Relaxed crystal structures

TaWTe4 (Pmn21), relaxed in rev-vdW-DF2:
{"group": "Pmn2_1", "cell": {"a": 3.528, "b": 6.486, "c": 13.614}, "sites": [["Ta", "2a", 0, 0.0573, 0], ["W", "2a", 0, 0.5862, 0.487], ["Te", "2a", 0, 0.1985, 0.389], ["Te", "2a", 0, 0.3206, 0.8395], ["Te", "2a", 0, 0.6589, 0.0977], ["Te", "2a", 0, 0.8392, 0.6493]]}

TaWSi4 (P4/mmm), relaxed in rev-vdW-DF2:
{"group": "P4/mmm", "cell": {"a": 3.249, "c": 8.027}, "sites": [["Ta", "1a", 0, 0, 0], ["W", "1d", 0.5, 0.5, 0.5], ["Si", "2g", 0, 0, 0.3368], ["Si", "2h", 0.5, 0.5, 0.17]]}

Ta2WB6 (P6/mmm), relaxed in rev-vdW-DF2:
{"group": "P6/mmm", "cell": {"a": 3.075, "c": 9.933}, "sites": [["W", "1a", 0, 0, 0], ["Ta", "2e", 0, 0, 0.3333], ["B", "4h", "1/3", "2/3", 0.1652], ["B", "2d", "1/3", "2/3", 0.5]]}

TaWTe2 (P-6), relaxed in rev-vdW-DF2:
{"group": "P-6", "cell": {"a": 9.142, "c": 4.593}, "sites": [["Ta", "3j", 0.1492, 0.2119, 0], ["W", "3k", 0.1858, 0.0559, 0.5], ["Te", "3j", 0.4088, 0.1228, 0], ["Te", "3k", 0.2891, 0.4124, 0.5]]}

TaWTe4 (P-6m2), relaxed in rev-vdW-DF2:
{"group": "P-6m2", "cell": {"a": 3.605, "c": 13.975}, "sites": [["Ta", "1c", "1/3", "2/3", 0], ["W", "1f", "2/3", "1/3", 0.5], ["Te", "2i", "2/3", "1/3", 0.133], ["Te", "2h", "1/3", "2/3", 0.3716]]}

TaWSi4 (Cmmm), relaxed in rev-vdW-DF2:
{"group": "Cmmm", "cell": {"a": 8.007, "b": 4.604, "c": 4.597}, "sites": [["Ta", "2a", 0, 0, 0], ["W", "2c", 0.5, 0, 0.5], ["Si", "4g", 0.3335, 0, 0], ["Si", "4h", 0.166, 0, 0.5]]}

TaWB2 (Amm2), relaxed in LDA:
{"group": "Amm2", "cell": {"a": 3.09, "b": 3.195, "c": 8.472}, "sites": [["Ta", "2a", 0, 0, 0.146], ["B", "2a", 0, 0, 0.4388], ["W", "2b", 0.5, 0, 0.8552], ["B", "2b", 0.5, 0, 0.5591]]}

TaWAs4 (Cm), relaxed in LDA:
{"group": "Cm", "cell": {"a": 9.138, "b": 3.306, "c": 7.656, "beta": 119.12}, "sites": [["Ta", "2a", 0.157, 0, 0.196], ["W", "2a", 0.8482, 0, 0.8014], ["As", "2a", 0.4042, 0, 0.1045], ["As", "2a", 0.5972, 0, 0.8881], ["As", "2a", 0.1496, 0, 0.534], ["As", "2a", 0.8614, 0, 0.4727]]}

Ta2WSi6 (C222), relaxed in rev-vdW-DF2:
{"group": "C222", "cell": {"a": 4.727, "b": 8.271, "c": 6.55}, "sites": [["W", "2c", 0.5, 0, 0.5], ["Ta", "4k", 0.25, 0.25, 0.8346], ["Si", "4h", 0, 0.1612, 0.5], ["Si", "8l", 0.2407, 0.0786, 0.1685]]}

TaWAl6 (P4/mmm), relaxed in LDA:
{"group": "P4/mmm", "cell": {"a": 3.786, "c": 8.298}, "sites": [["Ta", "1a", 0, 0, 0], ["W", "1d", 0.5, 0.5, 0.5], ["Al", "1b", 0, 0, 0.5], ["Al", "1c", 0.5, 0.5, 0], ["Al", "4i", 0, 0.5, 0.2535]]}

Ta2WTe6 (P3m1), relaxed in rev-vdW-DF2:
{"group": "P3m1", "cell": {"a": 3.638, "c": 20.618}, "sites": [["W", "1a", 0, 0, 0], ["Te", "1b", "1/3", "2/3", 0.0861], ["Te", "1b", "1/3", "2/3", 0.9137], ["Ta", "1b", "1/3", "2/3", 0.3334], ["Te", "1c", "2/3", "1/3", 0.2439], ["Te", "1c", "2/3", "1/3", 0.4227], ["Ta", "1c", "2/3", "1/3", 0.6683], ["Te", "1a", 0, 0, 0.5788], ["Te", "1a", 0, 0, 0.7575]]}

TaWAs4 (Cm), relaxed in rev-vdW-DF2:
{"group": "Cm", "cell": {"a": 9.278, "b": 3.376, "c": 7.736, "beta": 119.27}, "sites": [["Ta", "2a", 0.157, 0, 0.196], ["W", "2a", 0.8481, 0, 0.8026], ["As", "2a", 0.4048, 0, 0.1052], ["As", "2a", 0.5962, 0, 0.8885], ["As", "2a", 0.1501, 0, 0.5357], ["As", "2a", 0.861, 0, 0.4727]]}

TaWTe4 (Pm), relaxed in vdW-DF-cx:
{"group": "Pm", "cell": {"a": 6.208, "b": 3.594, "c": 7.093, "beta": 107.19}, "sites": [["Ta", "1a", 0, 0, 0], ["W", "1b", 0.5343, 0.5, 0.0012], ["Te", "1a", 0.4392, 0, 0.2582], ["Te", "1a", 0.2666, 0, 0.7436], ["Te", "1b", 0.944, 0.5, 0.2795], ["Te", "1b", 0.7548, 0.5, 0.7225]]}

TaW2Te6 (Cm), relaxed in vdW-DF-cx:
{"group": "Cm", "cell": {"a": 6.193, "b": 10.732, "c": 7.069, "beta": 106.93}, "sites": [["Ta", "2a", 0, 0, 0], ["W", "4b", -0.0007, 0.3332, -0.0003], ["Te", "2a", 0.4275, 0, 0.2674], ["Te", "2a", 0.2489, 0, 0.733], ["Te", "4b", 0.9189, 0.1691, 0.2671], ["Te", "4b", 0.7419, 0.169, 0.7335]]}

TaW2Te6 (Cm), relaxed in rev-vdW-DF2:
{"group": "Cm", "cell": {"a": 6.239, "b": 10.814, "c": 7.15, "beta": 106.87}, "sites": [["Ta", "2a", 0, 0, 0], ["W", "4b", -0.0006, 0.3333, -0.0002], ["Te", "2a", 0.4266, 0, 0.2643], ["Te", "2a", 0.2501, 0, 0.736], ["Te", "4b", 0.9181, 0.1692, 0.2641], ["Te", "4b", 0.7429, 0.169, 0.7365]]}
